Relaxed point defects in TiSiNbAl5 (P4/mmm)

Each is one defect in a periodic cell, named by the atoms that it adds and removes. Nearby atoms may have rearranged, and its site needn't be the most stable one. Unless it was free, the lattice is the bulk crystal's, which may come from another functional.

One Ti vacancy (Al40Nb8Si8Ti7), relaxed in r2SCAN:
63
Lattice="-7.5635 -7.5635 0 0 7.5635 8.559 -15.127 15.127 17.1179" pbc="T T T"
Si -5.687 -5.687 0
Ti -3.782 -3.782 0
Si -1.876 -1.876 0
Al -7.564 -5.671 2.073
Al -5.666 -3.782 2.122
Al -3.782 -1.897 2.122
Al -1.892 0 2.073
Nb -9.451 -1.887 4.295
Al -3.782 0 4.279
Nb -5.676 1.887 4.295
Nb -1.887 1.887 4.264
Al -3.782 3.782 4.279
Al 0 3.782 4.279
Al -7.564 0 4.376
Al -5.666 3.782 6.437
Al -3.782 5.666 6.437
Al -9.456 0 6.486
Al -7.564 1.892 6.486
Si -13.235 1.892 8.559
Si -9.44 1.876 8.559
Ti -11.345 3.782 8.559
Ti -7.564 3.79 8.559
Si -9.456 5.671 8.559
Si -5.671 5.671 8.559
Ti -7.564 7.564 8.559
Ti -3.79 7.564 8.559
Al -11.345 1.897 10.681
Al -13.23 3.782 10.681
Al -9.461 3.782 10.681
Al -11.345 5.666 10.681
Al -7.564 5.674 10.699
Al -9.453 7.564 10.699
Al -5.674 7.564 10.699
Al -7.564 9.453 10.699
Nb -13.24 5.676 12.823
Al -11.345 7.564 12.838
Al -11.345 11.345 12.838
Al -7.564 11.345 12.838
Nb -9.451 9.451 12.854
Al -15.127 5.674 14.977
Al -17.016 7.564 14.977
Al -13.238 7.564 14.977
Al -15.127 9.453 14.977
Al -11.345 9.461 14.996
Al -13.23 11.345 14.996
Al -9.461 11.345 14.996
Al -11.345 13.23 14.996
Si -17.02 9.456 17.118
Ti -15.127 11.337 17.118
Si -13.251 13.251 17.118
Ti -11.337 15.127 17.118
Al -18.909 9.461 19.24
Al -17.024 11.345 19.24
Al -15.127 13.235 19.19
Al -13.235 15.127 19.19
Al -15.127 15.127 21.301
Nb -20.803 13.24 21.413
Nb -17.014 13.24 21.382
Nb -13.24 17.014 21.382
Al -20.798 15.127 23.604
Al -18.909 17.024 23.555
Al -17.024 18.909 23.555
Al -15.127 20.798 23.604

One Nb vacancy (Al40Nb7Si8Ti8), relaxed in r2SCAN:
63
Lattice="-7.5635 -7.5635 0 0 7.5635 8.559 -15.127 15.127 17.1179" pbc="T T T"
Si -1.891 -1.891 0
Al -7.587 -5.673 2.102
Al -5.673 -3.758 2.102
Al -11.341 -3.777 4.279
Nb -9.454 -1.891 4.279
Al -7.568 -0.005 4.279
Nb -5.673 1.891 4.279
Al -11.338 -1.889 6.419
Al -9.456 -0.007 6.419
Al -7.57 1.891 6.447
Al -5.673 3.788 6.447
Al -1.889 3.789 6.419
Al -0.007 5.671 6.419
Ti -11.348 0.003 8.547
Si -9.454 1.891 8.559
Ti -7.561 3.779 8.571
Si -9.454 5.673 8.559
Si -5.673 5.673 8.559
Al -15.133 1.891 10.671
Al -11.339 1.891 10.671
Al -13.236 3.788 10.671
Al -9.453 3.789 10.699
Al -11.338 5.674 10.699
Al -7.571 5.671 10.699
Al -9.456 7.556 10.699
Al -5.673 7.557 10.671
Al -15.132 3.787 12.838
Nb -17.018 5.673 12.838
Nb -13.236 5.683 12.838
Al -15.025 7.666 12.838
Al -11.448 7.666 12.838
Nb -9.465 9.454 12.838
Al -11.448 11.243 12.838
Al -15.134 5.674 14.978
Al -13.236 7.54 15.016
Al -17.016 7.556 14.978
Al -15.151 9.454 15.016
Al -11.321 9.454 15.016
Al -13.236 11.369 15.016
Al -9.456 11.352 14.978
Al -11.338 13.234 14.978
Si -13.236 9.454 17.018
Ti -15.124 7.566 17.106
Si -17.018 9.454 17.118
Ti -18.912 11.342 17.13
Ti -15.124 11.342 17.106
Ti -11.348 11.342 17.106
Si -13.236 13.236 17.118
Ti -15.124 15.13 17.13
Ti -11.348 15.13 17.13
Si -20.8 9.454 17.218
Al -18.885 9.454 19.22
Al -13.236 15.103 19.22
Al -17.02 11.352 19.258
Al -18.902 13.234 19.258
Al -15.134 13.238 19.258
Al -17.016 15.12 19.258
Nb -20.8 13.225 21.397
Al -18.904 15.122 21.397
Nb -17.007 17.018 21.397
Al -15.025 18.807 21.397
Al -20.8 15.121 23.565
Al -18.903 17.018 23.565

One Al vacancy (Al39Nb8Si8Ti8), relaxed in r2SCAN:
63
Lattice="-7.5635 -7.5635 0 0 7.5635 8.559 -15.127 15.127 17.1179" pbc="T T T"
Ti -3.782 -3.782 0
Al -5.677 -3.785 2.134
Al -3.778 -1.887 2.134
Nb -9.45 -1.887 4.279
Nb -5.677 -1.887 4.279
Al -7.564 0 4.279
Nb -5.677 1.887 4.279
Nb -1.91 1.91 4.279
Al -3.782 3.782 4.279
Al -9.457 0 6.431
Al -7.564 1.893 6.431
Al -5.677 3.785 6.425
Al -3.785 5.677 6.425
Si -5.675 5.675 8.535
Si -9.452 1.888 8.582
Ti -11.345 3.782 8.559
Ti -7.564 3.782 8.559
Ti -3.782 7.564 8.559
Al -15.127 1.893 10.687
Al -13.24 3.785 10.693
Al -9.45 3.778 10.693
Al -11.349 5.677 10.693
Al -7.564 5.67 10.687
Al -9.457 7.564 10.687
Al -5.67 7.564 10.687
Al -3.778 9.45 10.693
Al -15.127 3.809 12.838
Nb -17.038 5.653 12.838
Nb -13.217 5.653 12.838
Al -11.373 7.564 12.838
Nb -13.217 9.474 12.838
Nb -9.45 9.45 12.838
Al -11.345 11.345 12.838
Al -15.127 5.701 14.926
Al -16.99 7.564 14.926
Al -13.264 7.564 14.926
Al -15.127 9.427 14.926
Al -11.349 9.45 14.984
Al -13.24 11.342 14.984
Al -9.45 11.349 14.984
Al -11.342 13.24 14.984
Ti -15.127 7.564 17.102
Si -20.802 9.452 17.141
Si -17.015 9.452 17.094
Si -13.239 9.452 17.094
Ti -15.127 11.345 17.118
Si -17.015 13.239 17.141
Si -13.239 13.239 17.141
Si -9.452 13.239 17.094
Ti -15.127 15.127 17.134
Ti -11.345 15.127 17.118
Al -17.014 11.349 19.252
Al -15.127 13.264 19.31
Al -16.99 15.127 19.31
Al -13.264 15.127 19.31
Al -15.127 16.99 19.31
Al -11.349 17.014 19.252
Al -18.881 15.127 21.397
Al -15.127 18.881 21.397
Al -20.797 15.127 23.549
Al -18.905 17.014 23.543
Al -17.014 18.905 23.543
Al -15.127 20.797 23.549

One Si vacancy (Al40Nb8Si7Ti8), relaxed in r2SCAN:
63
Lattice="-7.5635 -7.5635 0 0 7.5635 8.559 -15.127 15.127 17.1179" pbc="T T T"
Ti -3.7 -3.7 0
Si -1.891 -1.891 0
Ti -0.082 -0.082 0
Al -7.555 -5.673 2.07
Al -5.673 -3.79 2.07
Al -3.783 -1.884 2.137
Al -1.898 0.001 2.137
Al -7.561 -3.785 4.249
Nb -9.454 -1.891 4.279
Nb -5.673 -1.891 4.279
Al -7.561 0.003 4.31
Nb -5.673 1.891 4.31
Nb -1.891 1.891 4.279
Al -3.785 3.779 4.31
Al -11.346 -1.884 6.421
Al -9.462 0.001 6.421
Al -7.555 1.891 6.489
Al -5.673 3.774 6.489
Ti -15.117 0.01 8.559
Ti -11.355 0.01 8.559
Si -13.236 1.891 8.559
Si -9.392 1.891 8.559
Ti -11.355 3.772 8.559
Ti -7.646 3.864 8.559
Si -5.673 5.61 8.559
Si -9.454 5.673 8.559
Al -13.236 3.78 10.699
Al -9.462 3.781 10.696
Al -11.346 5.665 10.696
Al -7.562 5.68 10.696
Al -9.447 7.565 10.696
Al -5.673 7.566 10.699
Al -7.561 9.454 10.699
Al -3.784 9.454 10.699
Nb -17.018 5.673 12.838
Nb -13.236 5.673 12.838
Al -11.348 7.566 12.808
Nb -9.454 9.454 12.838
Al -7.561 11.342 12.869
Al -15.126 5.68 14.98
Al -17.011 7.565 14.98
Al -13.236 7.566 14.978
Al -15.125 9.454 14.978
Al -11.347 9.454 14.978
Al -13.236 11.343 14.978
Al -9.462 11.344 14.98
Al -11.346 13.229 14.98
Si -17.081 9.454 17.118
Ti -15.117 11.336 17.118
Si -13.236 13.299 17.118
Ti -11.263 15.045 17.118
Al -18.917 9.454 19.188
Al -13.236 15.135 19.188
Al -17.011 11.344 19.255
Al -15.126 13.229 19.255
Al -18.912 11.342 21.367
Al -18.912 15.13 21.428
Al -15.124 15.13 21.367
Nb -13.236 17.018 21.367
Al -17.011 18.908 23.539
Al -15.126 20.792 23.539
Al -20.8 15.135 23.607
Al -18.917 17.018 23.607
